Relaxed point defects in MgZrO3 (R3c)

Each is one defect in a periodic cell, named by the atoms that it adds and removes. Nearby atoms may have rearranged, and its site needn't be the most stable one. Unless it was free, the lattice is the bulk crystal's, which may come from another functional.

One interstitial Ar atom (ArMg16O48Zr16), loosely relaxed in r2SCAN:
81
Lattice="-5.288 -9.1591 0 -10.576 0 0 -5.288 -3.053 -9.491" pbc="T T T"
Mg -13.22 -7.63 -9.483
Mg -10.58 -3.078 -9.48
Zr -13.242 -10.669 -8.863
Zr -18.512 -10.72 -8.833
Zr -15.895 -6.129 -8.835
Zr -10.599 -6.119 -8.696
O -6.895 -3.065 -8.071
O -15.07 -10.833 -7.983
O -9.819 -10.846 -8.024
O -17.727 -9.062 -7.973
O -12.461 -8.995 -7.992
O -9.57 -7.689 -7.968
O -14.847 -7.639 -7.955
O -7.19 -6.341 -8.049
O -15.045 -4.439 -8.05
O -9.779 -4.429 -7.966
O -12.142 -3.085 -8
O -12.465 -6.25 -7.941
Mg -7.932 -4.622 -7.216
Mg -15.887 -9.181 -7.103
Mg -10.628 -9.196 -7.105
Mg -13.229 -4.566 -7.105
Zr -5.307 -3.083 -6.639
Zr -7.966 -7.67 -6.503
Zr -13.259 -7.637 -6.456
Zr -10.588 -3.059 -6.475
O -6.413 -4.769 -5.927
O -11.408 -10.531 -5.684
O -13.957 -3.201 -5.725
O -16.658 -10.558 -5.607
O -14.292 -9.158 -5.594
O -9.004 -9.191 -5.609
O -16.71 -7.837 -5.641
O -11.41 -7.791 -5.613
O -14.059 -5.953 -5.564
O -8.803 -6.017 -5.636
O -11.588 -4.618 -5.626
O -8.726 -3.198 -5.636
Mg -15.944 -6.201 -4.861
Mg -13.215 -1.546 -4.763
Mg -10.602 -6.159 -4.74
Mg -7.979 -1.52 -4.715
Zr -8.045 -4.612 -4.172
Ar -5.446 -3.41 -4.178
Zr -15.892 -9.16 -4.09
Zr -10.585 -9.158 -4.106
Zr -13.139 -4.611 -4.086
O -15.089 -7.482 -3.252
O -9.765 -7.494 -3.252
O -12.142 -6.174 -3.254
O -6.797 -6.001 -3.287
O -9.831 -4.76 -3.268
O -12.433 -2.879 -3.252
O -12.417 -9.368 -3.227
O -7.151 -9.266 -3.234
O -9.627 -1.469 -3.174
O -7.553 -2.942 -3.129
O -4.233 -1.427 -3.117
O -4.073 -4.786 -2.794
Mg -13.235 -7.671 -2.367
Mg -7.914 -7.588 -2.384
Mg -10.583 -3.068 -2.359
Mg -5.153 -2.999 -1.994
Zr -10.59 -6.14 -1.723
Zr -5.244 -6.113 -1.701
Zr -7.982 -1.56 -1.676
Zr -2.613 -1.47 -1.71
O -14.041 -9.004 -0.88
O -8.743 -8.987 -0.853
O -11.627 -7.66 -0.865
O -6.363 -7.634 -0.893
O -8.723 -6.237 -0.893
O -11.386 -4.462 -0.888
O -11.369 -1.689 -0.858
O -14.013 -6.327 -0.785
O -6.044 -4.423 -0.806
O -9.029 -3.082 -0.813
O -6.128 -1.71 -0.791
O -3.659 -2.937 -0.711
Mg -15.879 -9.155 -0.075
Mg -2.666 -4.597 -0.032

One interstitial Ar atom (ArMg16O48Zr16, charge +2), loosely relaxed in r2SCAN:
81
Lattice="-5.288 -9.1591 0 -10.576 0 0 -5.288 -3.053 -9.491" pbc="T T T"
Mg -7.951 -7.607 -9.489
Mg -13.215 -7.634 -9.421
Mg -10.548 -3.068 -9.433
Zr -18.371 -10.613 -8.866
Zr -15.795 -6.045 -8.865
Zr -13.214 -10.663 -8.797
Zr -10.591 -6.073 -8.818
O -7.352 -5.835 -8.502
O -9.737 -10.522 -8.12
O -12.419 -8.985 -7.953
O -15.046 -4.297 -8.004
O -15.049 -10.814 -7.906
O -17.692 -8.912 -7.931
O -14.788 -7.6 -7.946
O -9.434 -7.49 -7.878
O -12.407 -6.242 -7.925
O -9.852 -4.382 -7.948
O -12.187 -2.995 -7.902
O -6.828 -2.976 -7.86
O -6.604 -6.197 -7.232
Mg -8.06 -4.472 -7.157
Mg -10.594 -8.922 -7.112
Mg -13.212 -4.579 -7.071
Mg -15.844 -9.114 -7.045
Zr -5.007 -2.6 -6.744
Zr -13.242 -7.645 -6.435
Zr -10.595 -3.039 -6.411
Zr -7.93 -7.703 -6.295
O -11.371 -10.532 -5.582
O -9.009 -9.25 -5.593
O -11.365 -7.784 -5.586
O -11.629 -4.579 -5.565
O -14.02 -3.186 -5.595
O -16.683 -10.557 -5.547
O -14.276 -9.159 -5.54
O -16.657 -7.849 -5.451
O -14.023 -5.983 -5.544
O -8.66 -5.938 -5.492
O -8.69 -3.29 -5.547
Ar -5.995 -4.467 -5.363
Mg -10.618 -6.139 -4.721
Mg -7.907 -1.569 -4.721
Mg -2.654 -1.556 -4.647
Mg -15.657 -6.439 -4.477
Zr -15.875 -9.302 -4.006
Zr -10.58 -9.167 -4.041
Zr -13.188 -4.593 -4.046
Zr -8.142 -4.615 -3.862
O -12.416 -9.342 -3.207
O -7.168 -9.322 -3.195
O -9.763 -7.47 -3.217
O -12.178 -6.143 -3.201
O -6.869 -6.073 -3.187
O -4.445 -4.824 -3.167
O -9.936 -4.705 -3.159
O -7.122 -2.983 -3.194
O -12.446 -2.909 -3.198
O -9.479 -1.636 -3.226
O -4.244 -1.527 -3.19
O -15.088 -7.643 -3.071
Mg -13.216 -7.667 -2.343
Mg -7.916 -7.638 -2.32
Mg -5.267 -3.083 -2.34
Mg -10.628 -3.034 -2.304
Zr -10.592 -6.105 -1.662
Zr -7.9 -1.532 -1.694
Zr -2.655 -1.523 -1.673
Zr -5.271 -6.101 -1.615
O -11.296 -1.626 -0.961
O -13.955 -6.23 -0.863
O -3.732 -3.057 -0.878
O -13.942 -9.008 -0.822
O -8.706 -9.019 -0.782
O -11.583 -7.656 -0.821
O -6.355 -7.628 -0.825
O -8.733 -6.236 -0.846
O -11.352 -4.422 -0.798
O -6.072 -4.447 -0.781
O -8.948 -3.06 -0.819
O -6.076 -1.668 -0.83
Mg -15.825 -9.15 -0.139

One interstitial Ar atom (ArMg16O48Zr16, charge +4), loosely relaxed in r2SCAN:
81
Lattice="-5.288 -9.1591 0 -10.576 0 0 -5.288 -3.053 -9.491" pbc="T T T"
Mg -15.848 -3.193 -9.478
Mg -15.993 -12.144 -9.413
Mg -7.962 -7.602 -9.421
Zr -18.585 -10.622 -9.032
Zr -15.879 -6.167 -8.761
Zr -10.603 -6.107 -8.758
Zr -13.357 -10.608 -8.723
O -6.908 -3.013 -8.066
O -12.368 -9.004 -7.991
O -14.829 -7.697 -7.958
O -12.472 -6.249 -7.977
O -15.141 -4.437 -8.003
O -9.734 -4.353 -8.038
O -9.696 -10.829 -7.873
O -15.113 -10.747 -7.875
O -9.549 -7.616 -7.92
O -7.156 -6.285 -7.923
O -17.837 -9.116 -7.834
O -12.243 -2.87 -7.843
Mg -13.292 -4.529 -7.332
Mg -10.569 -9.161 -7.056
Mg -15.948 -9.109 -7.059
Mg -7.926 -4.576 -7.086
Zr -13.166 -7.671 -6.499
Zr -5.364 -3.082 -6.48
Zr -10.481 -3.031 -6.474
Zr -8.021 -7.557 -6.415
Mg -18.477 -10.7 -6.175
O -11.641 -4.97 -5.981
O -14.185 -6.052 -5.661
O -14.031 -3.295 -5.689
O -16.593 -10.488 -5.594
O -8.966 -9.163 -5.56
O -11.384 -7.82 -5.576
O -8.779 -5.885 -5.568
O -6.378 -4.6 -5.625
O -8.663 -3.134 -5.614
O -11.313 -10.572 -5.549
O -14.234 -9.129 -5.527
O -16.769 -7.847 -5.523
O -11.499 -3.966 -4.863
Mg -5.46 -6.174 -4.807
Mg -13.15 -10.649 -4.693
Mg -10.557 -6.188 -4.666
Zr -13.414 -4.839 -4.323
Zr -15.735 -9.131 -4.115
Zr -7.945 -4.487 -4.076
Zr -10.493 -9.219 -4.038
Ar -12.46 -2.356 -3.364
O -15.012 -7.379 -3.317
O -12.183 -6.051 -3.26
O -12.389 -9.319 -3.217
O -9.82 -7.461 -3.228
O -6.874 -6.029 -3.238
O -4.475 -4.604 -3.196
O -7.098 -2.869 -3.185
O -9.543 -1.536 -3.194
O -9.696 -4.728 -3.097
O -4.205 -1.323 -2.83
Mg -13.184 -7.635 -2.472
O -6.709 -8.81 -2.384
Mg -8.081 -7.372 -2.356
Mg -5.266 -2.962 -2.267
Mg -10.372 -3.057 -2.156
Zr -5.255 -5.977 -1.84
Zr -10.606 -6.067 -1.694
Zr -7.887 -1.494 -1.711
O -6.286 -7.935 -1.22
Zr -2.837 -1.327 -1.206
O -14.063 -9 -0.892
O -11.669 -7.611 -0.885
O -14.049 -6.176 -0.891
O -8.705 -6.202 -0.821
O -11.399 -4.423 -0.83
O -6.053 -4.423 -0.826
O -8.96 -2.985 -0.766
O -3.713 -3.042 -0.751
O -11.458 -1.762 -0.796
O -8.89 -8.768 -0.723
O -6.121 -1.646 -0.736
Mg -7.919 -4.536 -0.007

One interstitial Ar atom (ArMg16O48Zr16, charge -2, atomic moments summing to 1.5 μB), loosely relaxed in r2SCAN:
81
Lattice="-5.288 -9.1591 0 -10.576 0 0 -5.288 -3.053 -9.491" pbc="T T T"
Mg -7.994 -7.67 -9.472
Mg -15.88 -12.178 -9.42
Zr -15.88 -6.026 -8.963
Zr -13.298 -10.674 -8.851
Zr -18.484 -10.666 -8.822
Zr -10.662 -6.114 -8.732
O -12.604 -6.268 -8.134
O -9.791 -10.828 -7.995
O -12.428 -8.975 -8.023
O -17.727 -8.942 -8.041
O -14.852 -7.677 -8.046
O -7.279 -6.153 -7.975
O -9.63 -4.436 -8.04
O -6.947 -3.188 -7.996
O -12.156 -3.043 -7.964
O -15.073 -10.867 -7.907
O -9.588 -7.626 -7.911
O -15.093 -4.397 -7.95
Mg -15.867 -9.15 -7.165
Mg -13.249 -4.606 -7.236
Mg -10.627 -9.153 -7.121
Mg -7.989 -4.552 -6.794
Zr -13.276 -7.641 -6.568
Zr -7.909 -7.621 -6.465
Zr -5.266 -3.031 -6.447
Zr -10.742 -3.054 -6.236
O -11.596 -4.937 -5.999
O -16.753 -10.351 -5.777
O -11.5 -10.53 -5.737
O -14.286 -9.141 -5.66
O -9.057 -9.116 -5.705
O -11.444 -7.793 -5.655
O -16.608 -7.647 -5.693
O -14.041 -5.934 -5.655
O -13.955 -3.175 -5.691
O -8.68 -5.976 -5.519
O -6.34 -4.516 -5.529
O -8.812 -3.225 -5.509
Mg -13.273 -10.663 -4.76
Mg -7.987 -10.547 -4.803
Mg -10.546 -6.178 -4.772
Mg -5.259 -6.06 -4.72
Zr -13.124 -4.632 -4.31
O -11.598 -3.24 -4.265
Zr -15.901 -9.093 -4.157
Zr -10.638 -9.159 -4.145
Zr -7.89 -4.573 -3.967
O -4.479 -1.61 -3.578
O -7.158 -9.148 -3.528
O -15.064 -7.45 -3.252
O -12.152 -6.102 -3.28
O -9.506 -1.448 -3.285
O -12.461 -9.277 -3.238
O -9.814 -7.507 -3.238
O -6.853 -6.11 -3.202
O -9.701 -4.789 -3.18
O -4.365 -4.691 -3.231
O -7.122 -2.88 -3.2
Mg -10.488 -3.023 -2.506
Ar -2.381 -2.409 -2.451
Mg -7.955 -7.792 -2.353
Mg -13.237 -7.601 -2.374
Mg -5.205 -2.979 -2.31
Zr -10.574 -6.1 -1.739
Zr -5.302 -6.073 -1.722
Zr -7.924 -1.5 -1.734
O -11.442 -4.393 -0.964
O -8.978 -3.064 -0.97
O -8.787 -8.943 -0.85
O -8.762 -6.244 -0.86
O -6.126 -4.436 -0.874
O -11.158 -1.49 -0.878
O -13.945 -8.972 -0.836
O -11.631 -7.593 -0.826
O -6.325 -7.602 -0.845
O -14.036 -6.271 -0.846
O -6.117 -1.634 -0.813
O -3.875 -3.134 -0.628
Mg -15.767 -9.059 -0.001
Mg -7.982 -4.578 -0.036
Zr -2.542 -1.524 -0.044

One interstitial Ar atom (ArMg16O48Zr16, charge -1, atomic moments summing to 0.7 μB), loosely relaxed in r2SCAN:
81
Lattice="-5.288 -9.1591 0 -10.576 0 0 -5.288 -3.053 -9.491" pbc="T T T"
Mg -13.222 -7.627 -9.483
Mg -10.581 -3.07 -9.483
Zr -13.238 -10.671 -8.864
Zr -18.522 -10.719 -8.832
Zr -15.899 -6.124 -8.824
Zr -10.595 -6.12 -8.697
O -7.202 -6.348 -8.057
O -15.031 -4.44 -8.066
O -6.917 -3.07 -8.065
O -15.079 -10.831 -7.989
O -9.824 -10.84 -8.035
O -17.722 -9.061 -7.982
O -12.452 -8.993 -8
O -9.577 -7.695 -7.971
O -14.845 -7.64 -7.95
O -9.778 -4.426 -7.973
O -12.15 -3.089 -7.999
O -12.46 -6.249 -7.941
Mg -7.935 -4.629 -7.203
Mg -15.89 -9.179 -7.106
Mg -10.626 -9.205 -7.096
Mg -13.242 -4.564 -7.102
Zr -5.322 -3.09 -6.628
Zr -7.968 -7.665 -6.503
Zr -13.251 -7.642 -6.454
Zr -10.591 -3.057 -6.48
O -6.41 -4.834 -5.927
O -11.426 -10.501 -5.673
O -13.946 -3.21 -5.684
O -8.735 -3.201 -5.651
O -16.664 -10.562 -5.603
O -14.294 -9.167 -5.597
O -9.006 -9.207 -5.62
O -16.706 -7.845 -5.641
O -11.407 -7.776 -5.615
O -14.057 -5.963 -5.573
O -8.819 -6.024 -5.647
O -11.59 -4.621 -5.63
Mg -15.932 -6.211 -4.859
Mg -10.597 -6.153 -4.724
Mg -13.222 -1.546 -4.749
Mg -7.974 -1.526 -4.713
Zr -8.018 -4.617 -4.206
Ar -5.473 -3.392 -4.18
Zr -15.892 -9.161 -4.09
Zr -10.59 -9.165 -4.121
Zr -13.146 -4.591 -4.097
O -15.082 -7.489 -3.252
O -12.146 -6.173 -3.253
O -6.785 -6.016 -3.282
O -9.835 -4.756 -3.269
O -12.429 -9.356 -3.226
O -7.151 -9.26 -3.233
O -9.758 -7.489 -3.245
O -12.417 -2.875 -3.236
O -9.638 -1.461 -3.166
O -7.578 -2.928 -3.112
O -4.214 -1.44 -3.118
O -4.091 -4.797 -2.817
Mg -13.23 -7.663 -2.363
Mg -7.917 -7.581 -2.386
Mg -10.568 -3.074 -2.354
Mg -5.134 -2.994 -2.001
Zr -10.586 -6.132 -1.74
Zr -5.249 -6.113 -1.704
Zr -7.976 -1.558 -1.677
Zr -2.604 -1.466 -1.709
O -14.04 -8.996 -0.882
O -8.744 -8.985 -0.853
O -11.63 -7.657 -0.865
O -6.362 -7.642 -0.894
O -8.718 -6.231 -0.889
O -11.38 -4.455 -0.881
O -14.016 -6.318 -0.788
O -6.042 -4.415 -0.81
O -9.026 -3.075 -0.8
O -11.365 -1.682 -0.849
O -6.116 -1.707 -0.794
O -3.652 -2.944 -0.715
Mg -15.869 -9.153 -0.059
Mg -13.23 -4.6 -0.028

One interstitial Ar atom (ArMg16O48Zr16, charge +1, atomic moments summing to 0.9 μB), loosely relaxed in r2SCAN:
81
Lattice="-5.288 -9.1591 0 -10.576 0 0 -5.288 -3.053 -9.491" pbc="T T T"
Mg -13.238 -7.615 -9.487
Mg -10.593 -3.047 -9.472
Zr -15.925 -6.142 -8.874
Zr -18.507 -10.732 -8.808
Zr -13.255 -10.679 -8.846
Zr -10.611 -6.09 -8.715
O -7.2 -6.298 -8.056
O -15.085 -10.829 -7.978
O -9.824 -10.843 -8.012
O -17.738 -9.053 -8.002
O -12.464 -9.004 -7.985
O -9.586 -7.674 -8.014
O -14.855 -7.628 -7.967
O -15.098 -4.466 -8.042
O -12.148 -3.071 -7.976
O -6.902 -3.049 -8.033
O -12.483 -6.251 -7.947
O -9.783 -4.421 -7.948
Mg -13.264 -4.563 -7.157
Mg -7.925 -4.606 -7.17
Mg -15.898 -9.17 -7.12
Mg -10.626 -9.189 -7.114
Zr -7.989 -7.677 -6.554
Zr -5.295 -3.058 -6.576
Zr -13.259 -7.634 -6.469
Zr -10.575 -3.043 -6.473
O -6.412 -4.652 -5.787
O -13.936 -3.181 -5.783
O -16.732 -7.869 -5.668
O -16.664 -10.556 -5.611
O -11.373 -10.595 -5.594
O -14.291 -9.15 -5.6
O -9.025 -9.177 -5.629
O -11.403 -7.804 -5.645
O -8.731 -6 -5.631
O -11.55 -4.645 -5.612
O -8.734 -3.179 -5.606
O -14.069 -5.941 -5.533
Mg -15.993 -6.251 -4.929
Mg -18.52 -10.696 -4.795
Mg -10.517 -6.19 -4.758
Mg -13.232 -10.67 -4.722
Zr -8.005 -4.547 -4.153
Zr -15.896 -9.174 -4.106
Zr -10.615 -9.142 -4.109
Zr -13.002 -4.662 -4.148
Ar -4.954 -3.846 -3.938
O -7.162 -9.283 -3.253
O -15.138 -7.456 -3.276
O -9.75 -7.494 -3.258
O -12.074 -6.229 -3.31
O -6.794 -6.004 -3.277
O -9.803 -4.734 -3.265
O -12.474 -2.892 -3.291
O -12.455 -9.324 -3.228
O -7.238 -2.898 -3.173
O -9.59 -1.53 -3.235
O -4.303 -1.435 -3.145
Mg -13.267 -7.638 -2.378
Mg -7.938 -7.617 -2.398
O -14.202 -5 -2.368
Mg -10.623 -3.071 -2.377
Mg -5.437 -2.744 -2.027
Zr -10.571 -6.143 -1.728
Zr -5.37 -6.133 -1.687
Zr -8.066 -1.516 -1.702
Zr -2.654 -1.474 -1.737
O -14.075 -9.004 -0.865
O -8.753 -8.981 -0.864
O -6.367 -7.652 -0.871
O -11.648 -7.629 -0.856
O -8.712 -6.239 -0.894
O -11.425 -4.465 -0.929
O -6.076 -4.386 -0.866
O -9.046 -3.089 -0.87
O -11.397 -1.69 -0.895
O -14.083 -6.384 -0.793
O -3.794 -2.866 -0.771
O -6.26 -1.616 -0.71
Mg -2.747 -4.56 -0.16
Mg -0.04 -0.014 -0.024

One interstitial Ar atom (ArMg16O48Zr16, charge +3, atomic moments summing to 0.9 μB), loosely relaxed in r2SCAN:
81
Lattice="-5.288 -9.1591 0 -10.576 0 0 -5.288 -3.053 -9.491" pbc="T T T"
Mg -10.611 -12.207 -9.49
Mg -7.892 -7.45 -9.435
Zr -13.275 -10.695 -8.855
Zr -15.863 -6.096 -8.877
Zr -10.607 -6.067 -8.781
Zr -18.445 -10.774 -8.724
O -15.139 -10.799 -8.028
O -9.781 -10.834 -8.003
O -17.758 -9.005 -8.043
O -12.45 -9.024 -8.035
O -14.834 -7.608 -7.984
O -9.539 -7.615 -8.024
O -12.461 -6.272 -8.007
O -7.121 -6.249 -7.991
O -15.085 -4.411 -8.043
O -9.746 -4.404 -8.013
O -12.141 -3.123 -7.964
O -6.892 -3.029 -8.003
Mg -10.6 -9.167 -7.168
Mg -15.902 -9.116 -7.15
Mg -13.279 -4.612 -7.232
Mg -7.902 -4.592 -7.147
Zr -13.222 -7.659 -6.51
Zr -7.992 -7.661 -6.507
Zr -10.5 -2.984 -6.541
Zr -5.293 -3.033 -6.524
O -16.716 -7.861 -5.68
O -11.374 -7.794 -5.67
O -11.444 -4.671 -5.726
O -13.959 -3.228 -5.692
O -16.678 -10.565 -5.619
O -11.394 -10.553 -5.636
O -9.015 -9.175 -5.64
O -14.304 -9.136 -5.611
O -8.69 -5.958 -5.642
O -13.981 -5.941 -5.614
O -6.329 -4.581 -5.642
O -8.701 -3.167 -5.635
Mg -15.905 -6.238 -5.044
Mg -7.968 -10.685 -4.765
Mg -10.455 -6.227 -4.783
Mg -13.233 -10.653 -4.745
Zr -12.816 -4.575 -4.361
Zr -10.627 -9.181 -4.152
Zr -15.909 -9.155 -4.128
Zr -8.01 -4.505 -4.142
Ar -4.676 -4.277 -3.543
O -12.462 -9.327 -3.262
O -7.179 -9.307 -3.274
O -9.868 -7.491 -3.267
O -15.167 -7.351 -3.274
O -12.214 -6.138 -3.268
O -6.993 -6.1 -3.287
O -9.862 -4.718 -3.304
O -12.464 -2.925 -3.269
O -9.586 -1.504 -3.251
O -7.188 -2.883 -3.206
O -4.289 -1.489 -3.224
Mg -13.256 -7.676 -2.479
Mg -8.09 -7.693 -2.426
Mg -10.618 -3.045 -2.368
Mg -5.476 -2.68 -2.122
Zr -5.666 -6.178 -1.78
Zr -10.618 -6.087 -1.734
Zr -8.074 -1.477 -1.727
Zr -2.65 -1.486 -1.749
O -14.062 -5.458 -1.471
O -8.794 -9 -0.9
O -14.073 -8.922 -0.889
O -6.45 -7.715 -0.894
O -11.761 -7.554 -0.862
O -8.75 -6.246 -0.914
O -11.388 -4.411 -0.888
O -6.116 -4.399 -0.924
O -9.027 -3.053 -0.896
O -3.792 -2.948 -0.865
O -11.399 -1.662 -0.894
O -6.257 -1.589 -0.758
O -14.429 -6.458 -0.591
Mg -10.611 -9.135 -0.047
Mg -7.968 -4.557 -0.019
